Relaxed structures from a DFT study of Na on Al's site in GaAl7N8 (Cm)

They can include metastable forms and reference structures, such as a clean host or a free molecule. Learned potentials proposed many of the starting structures, and made any amorphous part.

A periodic cell (28 Al, 4 Ga and 32 N atoms), relaxed in r2SCAN:
64
Lattice="-5.0094 -6.2314 -5.3961 5.0094 -6.2314 5.3961 -5.0098 -6.2314 5.3975" pbc="T T T"
Al -5.006 -7.79 -2.694
N -4.383 -9.347 -1.838
Al -2.486 -9.347 -1.799
N -4.417 -6.232 -1.798
Al -2.512 -6.231 -1.803
Al -2.486 -3.116 -1.799
N -6.911 -12.463 0.005
Al -5.004 -12.463 0.004
N -6.969 -9.347 0.001
Ga -5.014 -9.347 0
N -1.902 -9.347 0.004
Al -5.004 -6.232 0.004
N -1.96 -6.231 0
Ga -0.005 -6.232 -0.001
N -1.902 -3.115 0.004
Al -7.51 -10.909 0.908
N -4.394 -10.937 0.924
Al -2.5 -10.901 0.907
N 0.615 -10.873 0.923
N -4.394 -7.758 0.924
Al -2.5 -7.793 0.907
N 0.615 -7.821 0.923
Al -2.5 -4.669 0.907
N 0.615 -4.642 0.923
N 0.615 -1.59 0.923
N -6.907 -14.016 2.704
Al -5.006 -14.02 2.703
N -1.898 -14.025 2.703
N -6.907 -10.909 2.704
Al -5.006 -10.906 2.703
N -1.897 -10.901 2.703
Al 0.003 -10.904 2.703
Al -5.006 -7.788 2.703
N -1.897 -7.793 2.703
Al 0.003 -7.791 2.703
N -1.898 -4.669 2.703
Al 0.003 -4.673 2.702
N -4.417 -15.579 3.599
Al -2.512 -15.578 3.594
N -4.383 -12.463 3.558
Al -2.486 -12.463 3.598
N -4.417 -9.347 3.599
Al -2.512 -9.347 3.594
N 0.627 -9.347 3.558
N -4.383 -6.231 3.558
Al -2.486 -6.231 3.598
N 0.592 -6.231 3.598
Al 2.497 -6.231 3.593
Al -5.004 -15.579 5.401
N -1.902 -12.463 5.401
Al -5.004 -9.347 5.401
N -1.96 -9.347 5.397
Ga -0.005 -9.347 5.396
N 3.05 -6.231 5.396
Ga 5.005 -6.232 5.395
Al -2.5 -14.016 6.304
Al -2.5 -10.909 6.304
N 0.615 -10.937 6.32
Al -2.5 -7.785 6.304
N 0.615 -7.758 6.32
Al 2.509 -7.793 6.303
N -1.898 -14.016 8.1
N -1.898 -10.909 8.1
Al 0.003 -10.906 8.099

A periodic cell (27 Al, 4 Ga, 32 N and 1 Na atoms, charge -2), relaxed in r2SCAN:
64
Lattice="-5.0094 -6.2314 -5.3961 5.0094 -6.2314 5.3961 -5.0098 -6.2314 5.3975" pbc="T T T"
Al -5.033 -7.782 -2.692
N -4.379 -9.342 -1.84
Al -2.471 -9.348 -1.822
N -4.73 -6.23 -1.792
Na -2.517 -6.231 -1.811
Al -2.471 -3.112 -1.822
Ga -10.008 -12.462 0.006
N -6.914 -12.461 0.003
Al -5.011 -12.462 0.005
N -6.962 -9.311 -0.031
Ga -5.016 -9.339 -0.005
N -1.899 -9.342 0.002
Ga -0.017 -6.23 0.01
N -1.899 -3.117 0.002
N -1.875 -6.231 0.264
Al -7.495 -10.874 0.905
N -4.378 -10.936 0.893
Al -2.502 -10.894 0.89
N 0.614 -10.871 0.92
N -4.4 -7.76 0.937
Al -2.491 -7.783 0.937
N 0.627 -7.837 0.937
Al -2.49 -4.677 0.937
N 0.628 -4.623 0.937
N 0.614 -1.589 0.92
N -6.808 -14.242 2.564
N -6.808 -10.682 2.565
Al -5.006 -14.035 2.686
N -1.935 -14.05 2.672
Al -5.007 -10.889 2.686
N -1.936 -10.874 2.671
Al -0.024 -10.91 2.705
Al -5.014 -7.788 2.711
N -1.895 -7.815 2.746
Al -0.003 -7.798 2.704
Al -0.002 -4.662 2.704
N -1.895 -4.646 2.745
N -4.403 -15.592 3.611
Al -2.521 -15.567 3.594
N -4.373 -12.462 3.556
Al -2.43 -12.462 3.598
Al -2.521 -9.357 3.594
N 0.63 -9.35 3.557
N -4.404 -9.331 3.611
N -4.375 -6.23 3.561
Al -2.478 -6.23 3.597
N 0.583 -6.23 3.595
Al 2.489 -6.23 3.603
Al -5.002 -15.573 5.401
N -1.94 -12.462 5.443
Al -0.021 -12.461 5.401
Al -5.002 -9.35 5.401
N -1.953 -9.38 5.364
Ga -0.007 -9.352 5.392
N 3.064 -6.23 5.396
Al -2.503 -14.019 6.323
Al -2.503 -10.904 6.322
N 0.61 -10.931 6.333
Al -2.485 -7.817 6.301
N 0.632 -7.756 6.289
Al 2.508 -7.797 6.287
N -1.899 -13.978 8.118
N -1.899 -10.945 8.117
Al -0.005 -10.903 8.107

A periodic cell (27 Al, 4 Ga, 32 N and 1 Na atoms, atomic moments summing to 1.4 μB), relaxed in r2SCAN:
64
Lattice="-5.0094 -6.2314 -5.3961 5.0094 -6.2314 5.3961 -5.0098 -6.2314 5.3975" pbc="T T T"
Al -5.035 -7.802 -2.698
Al -2.494 -9.379 -1.794
N -4.383 -9.34 -1.837
N -4.69 -6.23 -1.779
Na -2.471 -6.232 -1.812
N -6.911 -12.463 0.009
Al -5.004 -12.461 0.001
N -6.963 -9.318 -0.024
Ga -5.018 -9.343 -0.003
N -1.9 -9.347 0.002
N -1.899 -3.113 0.003
N -1.88 -6.23 0.294
Al -7.516 -10.884 0.864
N -4.376 -10.933 0.896
Al -2.497 -10.907 0.892
N 0.611 -10.874 0.925
N -4.407 -7.762 0.933
N 0.616 -7.83 0.932
N 0.616 -4.63 0.932
N 0.611 -1.586 0.926
Al -2.519 -7.832 0.955
Al -2.52 -4.628 0.955
N -6.804 -14.259 2.555
N -6.805 -10.665 2.555
Al -4.963 -14.043 2.68
N -1.929 -14.035 2.684
Al -4.962 -10.881 2.68
N -1.928 -10.888 2.684
Al -0.025 -10.889 2.697
Al -5.008 -7.784 2.714
N -1.892 -7.806 2.736
Al 0.002 -7.792 2.707
N -1.892 -4.653 2.736
Al 0.002 -4.668 2.708
N -4.403 -15.591 3.608
Al -2.516 -15.57 3.595
N -4.401 -12.462 3.554
Al -2.464 -12.461 3.599
Al -2.516 -9.353 3.595
N 0.626 -9.351 3.559
N -4.402 -9.331 3.608
Al 2.515 -9.313 3.604
N -4.374 -6.23 3.563
Al -2.481 -6.229 3.601
N 0.589 -6.23 3.595
Al 2.487 -6.23 3.602
Al -5.001 -15.576 5.4
Ga -4.988 -12.461 5.405
N -1.941 -12.461 5.423
Al -0.031 -12.462 5.43
N -1.953 -9.373 5.373
Al -5.001 -9.347 5.4
Ga -0.008 -9.349 5.393
Ga -5.007 -6.23 5.396
N 3.064 -6.23 5.39
Al -2.506 -14.018 6.313
Al -2.507 -10.905 6.313
N 0.601 -10.93 6.329
Al -2.506 -7.809 6.261
N 0.632 -7.757 6.291
Al 2.511 -7.785 6.288
N -1.896 -13.989 8.103
N -1.895 -10.934 8.102
Al 0.002 -10.908 8.109

A periodic cell (27 Al, 4 Ga, 32 N and 1 Na atoms, charge +2), relaxed in r2SCAN:
64
Lattice="-5.0094 -6.2314 -5.3961 5.0094 -6.2314 5.3961 -5.0098 -6.2314 5.3975" pbc="T T T"
Al -5.115 -7.813 -2.699
Na -2.853 -6.098 -2.085
N -4.372 -9.32 -1.851
N -4.955 -6.235 -1.789
Al -2.525 -9.46 -1.625
N -1.542 -7.085 -0.567
Al -5.023 -12.446 -0.01
Ga -0.033 -12.424 0.003
Al 0.002 -9.407 0.044
N -6.96 -9.298 -0.032
Ga -5.027 -9.342 0.001
N -1.923 -3.094 -0.034
Al -0.027 -3.116 -0.028
N -1.897 -9.545 0.104
N -4.413 -10.938 0.884
Al -7.475 -10.845 0.905
Al -2.523 -8.01 0.923
N 0.597 -7.841 0.915
N -4.369 -7.743 0.911
N 0.554 -4.635 0.905
N 0.6 -1.583 0.941
Al -2.556 -11.005 0.953
N 0.649 -10.9 0.952
Al -2.621 -4.353 1.056
N -1.996 -14.091 2.64
N -6.779 -10.68 2.576
Al -4.973 -10.857 2.684
Al -0.078 -10.86 2.688
N -1.935 -10.829 2.676
Al -5.023 -7.762 2.701
N -1.901 -7.758 2.668
Al 0.002 -7.77 2.693
Al 0.009 -4.664 2.697
N -1.896 -4.65 2.693
Al -4.724 -13.934 2.774
N -4.174 -12.359 3.516
Al -2.533 -9.34 3.548
N 0.618 -9.33 3.55
Al 2.528 -9.316 3.531
Al -2.518 -6.202 3.532
N -4.425 -15.592 3.621
Al -2.525 -15.567 3.626
Al -2.237 -12.428 3.608
N -4.401 -9.282 3.613
N -4.4 -6.205 3.562
N 0.579 -6.213 3.587
Al 2.481 -6.215 3.586
N -6.497 -13.974 3.704
Ga -4.758 -12.461 5.298
Al -0.082 -12.471 5.429
N -1.966 -9.346 5.382
Ga -0.023 -9.331 5.359
N 3.042 -6.262 5.383
N -1.919 -6.198 5.354
N -1.972 -12.436 5.501
Al -2.65 -7.759 5.904
Al -2.508 -14.015 6.327
Al -2.545 -10.877 6.328
N 0.608 -10.934 6.311
N 0.545 -7.755 6.329
Al 2.458 -7.77 6.262
N -1.904 -13.956 8.098
N -1.92 -10.851 8.105
Al -0.036 -10.895 8.114

A periodic cell (27 Al, 4 Ga, 32 N and 1 Na atoms, charge -1, atomic moments summing to 0.7 μB), relaxed in r2SCAN:
64
Lattice="-5.0094 -6.2314 -5.3961 5.0094 -6.2314 5.3961 -5.0098 -6.2314 5.3975" pbc="T T T"
Al -5.033 -7.788 -2.69
Al -2.484 -9.362 -1.802
N -4.382 -9.34 -1.836
N -4.701 -6.23 -1.785
Na -2.486 -6.228 -1.795
Al -2.484 -3.095 -1.804
Ga -10.012 -12.46 0.006
N -6.912 -12.459 0.006
Al -5.007 -12.461 0.005
N -1.945 -12.46 0
N -6.961 -9.314 -0.025
Ga -5.015 -9.338 -0.001
N -1.899 -9.34 0.008
Ga 0.009 -6.229 0.012
N -1.899 -3.118 0.006
N -1.866 -6.229 0.288
Al -7.506 -10.879 0.887
N -4.377 -10.933 0.895
Al -2.499 -10.898 0.893
N 0.612 -10.872 0.926
N -4.401 -7.757 0.936
Al -2.502 -7.802 0.949
N 0.624 -7.833 0.936
Al -2.501 -4.656 0.949
N 0.625 -4.624 0.936
N 0.613 -1.586 0.926
N -6.806 -14.246 2.564
N -6.805 -10.674 2.564
Al -4.982 -14.036 2.686
N -1.932 -14.042 2.679
Al -4.981 -10.884 2.685
N -1.931 -10.877 2.679
Al -0.023 -10.902 2.707
Al -5.009 -7.785 2.714
N -1.892 -7.809 2.743
Al 0.002 -7.794 2.708
Al 0.001 -4.663 2.707
N -1.893 -4.649 2.744
N -4.403 -15.59 3.613
Al -2.518 -15.567 3.597
N -4.381 -12.46 3.559
Al -2.439 -12.46 3.601
Al -2.518 -9.353 3.597
N -4.403 -9.33 3.613
N 0.628 -9.349 3.561
N -4.374 -6.228 3.563
Al -2.48 -6.229 3.6
N 0.586 -6.228 3.596
Al 2.489 -6.228 3.605
Al -5.001 -15.574 5.404
N -1.938 -12.461 5.437
Al -0.023 -12.459 5.412
N -1.952 -9.374 5.371
Ga -0.006 -9.35 5.395
Al -5.001 -9.347 5.404
Al -2.503 -14.017 6.32
Al -2.502 -10.903 6.32
N 0.61 -10.93 6.333
Al -2.496 -7.809 6.282
N 0.634 -7.756 6.293
Al 2.511 -7.791 6.289
N -1.895 -13.982 8.113
N -1.896 -10.937 8.113
Al 0 -10.904 8.11

A periodic cell (27 Al, 4 Ga, 32 N and 1 Na atoms, charge +1, atomic moments summing to 2.1 μB), relaxed in r2SCAN:
64
Lattice="-5.0094 -6.2314 -5.3961 5.0094 -6.2314 5.3961 -5.0098 -6.2314 5.3975" pbc="T T T"
Al -5.043 -7.826 -2.717
Al -2.506 -9.405 -1.781
N -4.385 -9.342 -1.837
N -4.693 -6.23 -1.793
Na -2.453 -6.23 -1.782
N -6.909 -12.461 0.014
N -6.961 -9.321 -0.017
Ga -5.018 -9.343 -0.006
N -1.899 -9.345 0.003
N -1.9 -3.114 0.003
N -1.854 -6.23 0.324
Al -7.53 -10.887 0.845
N -4.383 -10.931 0.899
Al -2.499 -10.91 0.89
N 0.607 -10.876 0.92
N -4.4 -7.76 0.925
N 0.619 -7.833 0.933
N 0.619 -4.628 0.932
N 0.607 -1.585 0.92
Al -2.523 -7.855 0.968
Al -2.523 -4.606 0.968
N -6.813 -14.266 2.557
N -6.813 -10.656 2.557
Al -4.946 -14.045 2.681
N -1.932 -14.03 2.688
Al -4.946 -10.878 2.681
N -1.931 -10.893 2.688
Al -0.034 -10.866 2.679
Al -5.002 -7.779 2.711
N -1.889 -7.801 2.736
Al 0.006 -7.787 2.709
N -1.889 -4.659 2.736
Al 0.006 -4.673 2.709
N -4.405 -15.591 3.603
Al -2.514 -15.571 3.6
N -4.427 -12.462 3.56
Al -2.489 -12.462 3.593
Al -2.514 -9.352 3.599
N 0.624 -9.35 3.56
N -4.405 -9.333 3.603
Al 2.503 -9.286 3.614
N -4.372 -6.23 3.562
Al -2.482 -6.23 3.604
N 0.593 -6.23 3.596
Al 2.49 -6.23 3.596
Al -5 -15.576 5.397
Ga -4.948 -12.462 5.418
N -1.938 -12.461 5.408
Al -0.04 -12.461 5.449
N -1.952 -9.371 5.38
Al -5 -9.348 5.397
Ga -0.009 -9.348 5.39
Al 0.009 -6.23 5.395
N 3.06 -6.23 5.387
Al -2.521 -7.804 6.241
Al -2.505 -14.018 6.309
Al -2.505 -10.904 6.309
N 0.609 -10.931 6.321
N 0.626 -7.761 6.295
Al 2.51 -7.781 6.286
N -1.889 -13.992 8.096
N -1.889 -10.93 8.096
Al 0.007 -10.913 8.107
Ga -0.004 -12.462 10.785

A periodic cell (27 Al, 4 Ga, 32 N and 1 Na atoms, charge -2), relaxed in r2SCAN:
64
Lattice="-5.0094 -6.2314 -5.3961 5.0094 -6.2314 5.3961 -5.0098 -6.2314 5.3975" pbc="T T T"
Al -5.004 -7.783 -2.7
N -4.372 -9.348 -1.865
Al -2.493 -9.338 -1.814
N -4.422 -6.231 -1.788
Al -2.501 -6.215 -1.775
Al -2.474 -3.128 -1.772
N -6.893 -9.128 -0.135
Ga -0.01 -12.452 0
Ga -5.036 -9.344 -0.01
N -1.939 -9.321 -0.027
Al -0.016 -9.349 0.001
N -1.963 -6.252 0.042
Al -5.008 -6.234 0.012
Ga -0.017 -6.237 -0.003
N -1.901 -3.089 0.045
Al 0 -3.106 0.003
Na -7.5 -10.925 0.915
N -4.391 -10.939 0.925
Al -2.455 -10.898 0.907
N 0.315 -10.868 0.926
N -4.392 -7.751 0.933
Al -2.517 -7.806 0.904
N 0.616 -7.818 0.919
Al -2.494 -4.667 0.905
N 0.603 -4.641 0.918
N 0.622 -1.587 0.92
N -6.908 -14.01 2.701
Al -5.009 -14.012 2.701
N -1.887 -13.99 2.666
Al -5.005 -10.908 2.73
N -1.938 -10.9 2.743
Al -0.028 -10.9 2.703
Al -5.007 -7.79 2.702
N -1.891 -7.827 2.664
Al 0.002 -7.797 2.696
N -1.9 -4.669 2.698
Al -0.004 -4.67 2.701
N -6.81 -10.909 2.981
N -4.381 -6.233 3.55
N -4.42 -15.573 3.587
Al -2.501 -15.547 3.581
N -4.363 -12.484 3.575
Al -2.481 -12.469 3.617
N -4.397 -9.323 3.612
Al -2.509 -9.34 3.612
N 0.623 -9.344 3.571
Al -2.469 -6.263 3.588
N 0.611 -6.227 3.565
Al 2.498 -6.234 3.58
N -1.803 -6.464 5.257
N -1.899 -12.424 5.42
N -1.957 -9.385 5.413
Ga -0.011 -9.341 5.404
Al 0.003 -6.251 5.384
N 3.021 -6.246 5.368
Al -2.492 -14.01 6.285
Al -2.511 -10.909 6.312
N 0.622 -10.935 6.321
Al -2.485 -7.791 6.279
N 0.628 -7.77 6.332
Al 2.504 -7.774 6.301
N -1.897 -14.019 8.1
N -1.889 -10.906 8.099
Al 0.014 -10.905 8.102

A periodic cell (27 Al, 4 Ga, 32 N and 1 Na atoms, atomic moments summing to 1.4 μB), relaxed in r2SCAN:
64
Lattice="-5.0094 -6.2314 -5.3961 5.0094 -6.2314 5.3961 -5.0098 -6.2314 5.3975" pbc="T T T"
Al -4.996 -7.784 -2.694
N -4.376 -9.35 -1.851
Al -2.489 -9.348 -1.822
N -4.418 -6.237 -1.784
Al -2.502 -6.222 -1.775
Al -2.48 -3.12 -1.751
N -6.874 -9.068 -0.168
N -1.967 -12.457 -0.004
Ga -4.97 -9.348 -0.009
N -1.936 -9.348 -0.014
Al -0.041 -9.287 -0.034
N -1.959 -6.26 0.036
Al -4.996 -6.233 0.016
Ga -0.017 -6.225 -0.006
Al 0.002 -3.119 0.004
N -1.896 -3.087 0.052
Na -7.467 -10.899 0.882
N -4.429 -10.942 0.928
Al -2.514 -10.901 0.914
N 0.306 -10.865 0.918
N -4.394 -7.763 0.929
Al -2.51 -7.805 0.909
N 0.614 -7.82 0.924
Al -2.492 -4.672 0.896
N 0.609 -4.647 0.923
N 0.621 -1.59 0.925
N -6.908 -14.015 2.704
Al -5.01 -14.002 2.695
N -1.881 -13.997 2.688
Al -5.026 -10.904 2.741
N -1.911 -10.901 2.714
Al -5.005 -7.803 2.705
N -1.891 -7.823 2.667
Al -0.001 -7.792 2.708
N -1.899 -4.676 2.699
Al 0.001 -4.678 2.702
Al -0.012 -10.899 2.771
N -6.846 -10.9 2.958
Al -2.527 -15.562 3.508
N -4.421 -15.575 3.588
N -4.363 -12.473 3.571
Al -2.482 -12.465 3.609
N -4.392 -9.336 3.61
Al -2.504 -9.338 3.607
N 0.623 -9.336 3.579
Al -2.481 -6.268 3.562
N -4.385 -6.235 3.55
N 0.616 -6.229 3.58
Al 2.503 -6.228 3.588
N -1.822 -6.466 5.251
N -1.892 -12.443 5.409
N -1.948 -9.387 5.406
Ga -0.004 -9.341 5.415
Ga -5.021 -6.28 5.367
Al 0.006 -6.259 5.378
Al -2.519 -13.956 6.34
Al -2.51 -10.911 6.314
N 0.624 -10.936 6.321
Al -2.492 -7.811 6.295
N 0.634 -7.76 6.329
Al 2.512 -7.78 6.31
N -1.895 -14.019 8.113
N -1.891 -10.912 8.099
Al 0.005 -10.91 8.093

A periodic cell (27 Al, 4 Ga, 32 N and 1 Na atoms, charge +2), relaxed in r2SCAN:
64
Lattice="-5.0094 -6.2314 -5.3961 5.0094 -6.2314 5.3961 -5.0098 -6.2314 5.3975" pbc="T T T"
Al -5.041 -7.81 -2.732
N -4.446 -9.352 -1.842
Al -2.532 -9.37 -1.844
N -4.446 -6.241 -1.806
Al -2.658 -6.564 -1.647
N -1.985 -9.267 -0.071
Ga -4.769 -9.444 0.042
Al -0.097 -9.318 -0.012
N -1.957 -6.247 -0.013
N -1.903 -3.146 -0.021
Na -7.867 -11.092 0.688
Al -2.533 -4.698 0.844
N -4.18 -11.027 0.856
Al -2.241 -10.921 0.905
N 0.049 -10.87 0.923
N -4.417 -7.755 0.936
Al -2.525 -7.807 0.932
N 0.632 -7.847 0.904
N 0.6 -4.664 0.909
N 0.61 -1.609 0.913
N -6.548 -9.416 1.055
N -6.5 -10.081 2.173
Al -4.711 -10.88 2.596
N -6.931 -14.033 2.662
Al -5.04 -14.005 2.67
N -1.918 -14.025 2.69
Al -0.099 -10.897 2.734
N -1.889 -7.838 2.659
Al -0.007 -7.801 2.696
Al -5.009 -7.727 2.738
N -1.912 -4.698 2.657
Al -0.016 -4.693 2.681
N -1.991 -10.924 2.805
Al -2.647 -15.6 3.207
N -4.447 -12.46 3.54
N 0.648 -9.368 3.546
N -4.423 -15.576 3.607
Al -2.54 -12.494 3.628
N -4.423 -9.313 3.594
Al -2.51 -9.336 3.618
Al 2.501 -9.134 3.627
Al -2.448 -6.291 3.588
N -4.342 -6.207 3.575
N 0.582 -6.229 3.551
Al 2.448 -6.126 3.642
N -1.771 -6.469 5.267
Ga -5.007 -12.472 5.388
N -1.93 -12.532 5.414
Al -0.042 -12.479 5.419
Al -5.003 -9.367 5.393
N -1.962 -9.413 5.397
Ga -0.024 -9.369 5.394
Al 0.042 -6.281 5.374
N 3.031 -6.291 5.376
Ga 4.947 -6.285 5.365
Al -2.495 -7.821 6.236
N 0.596 -10.961 6.317
Al -2.519 -10.932 6.299
N 0.629 -7.821 6.33
Al 2.489 -7.792 6.255
Al -2.534 -13.918 6.492
N -1.905 -10.878 8.087
Al -0.019 -10.936 8.101
N -1.89 -13.824 8.212

A periodic cell (27 Al, 4 Ga, 32 N and 1 Na atoms, charge -1, atomic moments summing to 0.7 μB), relaxed in r2SCAN:
64
Lattice="-5.0094 -6.2314 -5.3961 5.0094 -6.2314 5.3961 -5.0098 -6.2314 5.3975" pbc="T T T"
Al -4.998 -7.78 -2.7
N -4.384 -9.348 -1.858
Al -2.497 -9.342 -1.816
N -4.42 -6.23 -1.79
Al -2.501 -6.218 -1.771
Al -2.475 -3.126 -1.76
N -6.89 -9.1 -0.153
Ga -5 -9.353 -0.007
N -1.947 -9.33 -0.024
Al -0.034 -9.325 -0.009
N -1.965 -6.255 0.042
Al -4.999 -6.229 0.009
Ga -0.021 -6.231 -0.005
Al 0.003 -3.11 0.003
N -1.896 -3.089 0.051
Na -7.48 -10.921 0.903
N -4.409 -10.944 0.928
Al -2.476 -10.897 0.91
N 0.329 -10.853 0.92
N -4.403 -7.756 0.93
Al -2.518 -7.806 0.905
N 0.609 -7.815 0.92
Al -2.496 -4.67 0.901
N 0.606 -4.643 0.919
N 0.624 -1.585 0.919
N -6.912 -14.012 2.703
Al -5.013 -14.008 2.702
N -1.882 -13.997 2.681
Al -5.007 -10.911 2.739
N -1.926 -10.901 2.73
Al -0.016 -10.895 2.718
Al -5.005 -7.795 2.708
N -1.893 -7.826 2.666
Al 0 -7.798 2.7
N -1.901 -4.672 2.699
Al -0.002 -4.675 2.699
N -6.82 -10.907 2.971
Al -2.524 -15.557 3.54
N -4.427 -15.574 3.589
N -4.361 -12.483 3.575
Al -2.482 -12.464 3.611
N -4.394 -9.329 3.611
Al -2.505 -9.342 3.607
N 0.628 -9.34 3.572
Al -2.478 -6.264 3.572
N -4.383 -6.231 3.551
N 0.614 -6.23 3.568
Al 2.501 -6.233 3.586
N -1.8 -6.469 5.252
N -1.894 -12.438 5.414
N -1.949 -9.385 5.407
Ga -0.002 -9.343 5.405
Al 0.019 -6.26 5.38
N 3.031 -6.237 5.38
Ga 5.004 -6.23 5.389
Al -2.516 -13.982 6.317
Al -2.512 -10.911 6.313
N 0.62 -10.935 6.324
Al -2.489 -7.802 6.291
N 0.634 -7.77 6.336
Al 2.51 -7.776 6.306
N -1.896 -14.021 8.105
N -1.894 -10.909 8.099
Al 0.005 -10.906 8.1

A periodic cell (27 Al, 4 Ga, 32 N and 1 Na atoms, charge +1, atomic moments summing to 2.1 μB), relaxed in r2SCAN:
64
Lattice="-5.0094 -6.2314 -5.3961 5.0094 -6.2314 5.3961 -5.0098 -6.2314 5.3975" pbc="T T T"
Al -5.009 -7.786 -2.698
N -4.378 -9.344 -1.855
Al -2.491 -9.355 -1.813
N -4.42 -6.231 -1.795
Al -2.53 -6.285 -1.747
N -6.884 -9.091 -0.149
Ga -4.97 -9.329 -0.017
N -1.933 -9.339 -0.011
Al -0.032 -9.297 -0.028
Al -4.999 -6.225 0.014
N -1.949 -6.24 0.032
Ga -0.001 -6.226 0.006
N -1.89 -3.106 0.035
Ga -0.028 -0.037 -0.027
Na -7.452 -10.915 0.915
N -4.445 -10.935 0.921
Al -2.51 -10.898 0.9
N 0.332 -10.868 0.922
N -4.391 -7.75 0.928
Al -2.507 -7.8 0.91
N 0.612 -7.82 0.922
Al -2.496 -4.67 0.91
N 0.615 -4.642 0.923
N 0.615 -1.583 0.922
N -6.906 -14.016 2.703
Al -5.004 -14.013 2.698
N -1.889 -14 2.683
Al -4.938 -10.906 2.737
N -1.934 -10.9 2.705
Al -5.005 -7.79 2.7
N -1.892 -7.817 2.682
Al -0.001 -7.795 2.697
N -1.897 -4.67 2.709
Al 0.005 -4.672 2.699
Al -0.041 -10.901 2.758
N -6.814 -10.908 3.011
Al -2.534 -15.559 3.522
Al -2.504 -6.251 3.532
N -4.425 -15.578 3.59
N -4.371 -12.479 3.574
Al -2.485 -12.467 3.604
N -4.404 -9.33 3.61
Al -2.51 -9.341 3.601
N 0.623 -9.346 3.563
N -4.39 -6.229 3.555
N 0.607 -6.234 3.574
Al 2.5 -6.22 3.579
Al 2.503 -9.291 3.653
N -1.809 -6.486 5.253
N -1.891 -12.438 5.399
N -1.943 -9.37 5.393
Ga 0.003 -9.354 5.409
Al -4.998 -9.349 5.407
Al 0.064 -6.262 5.376
N 3.027 -6.231 5.384
Al -2.523 -13.952 6.327
Al -2.508 -10.907 6.307
N 0.626 -10.936 6.323
Al -2.516 -7.845 6.322
N 0.63 -7.772 6.325
Al 2.512 -7.784 6.306
N -1.897 -14.016 8.101
N -1.895 -10.907 8.092
Al -0.001 -10.906 8.092

A periodic cell (27 Al, 4 Ga, 32 N and 1 Na atoms, charge -2), relaxed in r2SCAN:
64
Lattice="-5.0094 -6.2314 -5.3961 5.0094 -6.2314 5.3961 -5.0098 -6.2314 5.3975" pbc="T T T"
Al -4.991 -7.798 -2.673
N -4.38 -9.385 -1.858
Al -2.492 -9.345 -1.81
Al -2.521 -6.25 -1.789
Al -2.482 -3.099 -1.785
N -4.327 -6.459 -1.662
N -6.942 -9.326 -0.015
Ga -5.004 -9.336 -0.023
N -1.906 -9.345 -0.01
Al -4.987 -6.266 0.009
N -1.937 -6.229 0.027
Ga -0.004 -6.236 0.015
N -1.881 -3.117 0.035
Al 0.008 -3.109 0.02
Al -7.506 -10.908 0.883
N -4.438 -10.934 0.884
Al -2.534 -10.901 0.909
Al -2.5 -7.798 0.91
N 0.615 -7.826 0.923
Al -2.51 -4.67 0.904
N 0.625 -4.641 0.923
N 0.615 -1.584 0.926
N -4.385 -7.791 0.959
N -6.895 -14.03 2.688
Al -5.015 -14.007 2.698
N -1.895 -14.023 2.704
N -6.901 -10.91 2.704
Al -4.962 -10.909 2.702
N -2.192 -10.899 2.697
Na 0.01 -10.904 2.704
Al -5.012 -7.795 2.706
N -1.894 -7.794 2.705
Al 0.016 -7.784 2.72
N -1.907 -4.668 2.704
Al -0.006 -4.672 2.692
N -4.382 -6.249 3.522
N -4.419 -15.557 3.553
Al -2.521 -15.57 3.592
N -4.419 -12.486 3.589
Al -2.51 -12.452 3.593
Al -2.54 -9.355 3.59
N -4.457 -9.325 3.626
Al -2.495 -6.237 3.596
N 0.592 -6.192 3.578
Al 2.491 -6.235 3.585
N 0.729 -9.117 3.694
Al -4.993 -15.588 5.371
N -1.903 -12.466 5.407
N -1.96 -9.345 5.399
Ga 0.009 -9.325 5.389
N -1.881 -6.253 5.384
Al 0.011 -6.238 5.38
N 3.046 -6.233 5.384
N -4.298 -17.103 6.051
Al -2.501 -14.022 6.302
Al -2.49 -10.908 6.297
N 0.61 -10.939 6.318
Al -2.501 -7.782 6.301
Al 2.505 -7.786 6.306
N 0.62 -7.728 6.347
N -1.881 -14.002 8.084
N -1.888 -10.91 8.096
Al 0.012 -10.908 8.096
Ga 0.006 -12.446 10.777

A periodic cell (27 Al, 4 Ga, 32 N and 1 Na atoms, atomic moments summing to 1.4 μB), relaxed in r2SCAN:
64
Lattice="-5.0094 -6.2314 -5.3961 5.0094 -6.2314 5.3961 -5.0098 -6.2314 5.3975" pbc="T T T"
Al -5.002 -7.819 -2.683
N -4.376 -9.387 -1.843
Al -2.486 -9.345 -1.813
Al -2.5 -6.263 -1.787
Al -2.415 -3.105 -1.786
N -4.334 -6.456 -1.66
N -6.947 -9.335 -0.01
Ga -5.004 -9.335 -0.016
N -1.903 -9.341 -0.01
Al -5.002 -6.267 0.033
N -1.935 -6.233 0.017
Ga 0 -6.226 0.005
N -1.891 -3.118 0.028
Al 0.005 -3.117 0.026
Al -7.48 -10.911 0.88
N -4.429 -10.933 0.906
Al -2.531 -10.896 0.87
Al -2.508 -7.795 0.901
N 0.616 -7.825 0.913
Al -2.501 -4.678 0.908
N 0.621 -4.645 0.925
N 0.612 -1.587 0.927
N -4.391 -7.788 0.959
N -6.887 -14.029 2.688
Al -5.005 -14.014 2.69
N -1.892 -14.027 2.702
N -6.931 -10.918 2.704
Al -4.996 -10.912 2.703
N -2.182 -10.894 2.694
Na 0.034 -10.892 2.713
Al -5.014 -7.791 2.708
N -1.903 -7.799 2.701
Al -0.02 -7.734 2.667
N -1.9 -4.675 2.702
Al -0.005 -4.677 2.694
N -4.382 -6.243 3.534
N -4.408 -15.561 3.553
Al -2.51 -15.581 3.59
N -4.405 -12.476 3.571
Al -2.505 -12.487 3.609
N -4.464 -9.339 3.62
Al -2.563 -9.322 3.606
Al -2.494 -6.231 3.596
N 0.603 -6.216 3.591
Al 2.505 -6.223 3.584
N 0.732 -9.078 3.713
Al -5.007 -15.556 5.345
N -1.903 -12.464 5.407
N -1.964 -9.345 5.393
Ga -5.016 -6.242 5.375
N -1.885 -6.249 5.387
Al 0.008 -6.232 5.387
N 3.05 -6.231 5.387
Ga -0.022 -9.34 5.451
N -4.309 -17.095 6.048
Al -2.498 -14.023 6.299
Al -2.499 -10.91 6.303
N 0.613 -10.943 6.312
Al -2.505 -7.779 6.306
Al 2.517 -7.786 6.308
N 0.628 -7.737 6.323
N -1.892 -14.004 8.091
N -1.886 -10.906 8.093
Al 0.011 -10.907 8.096
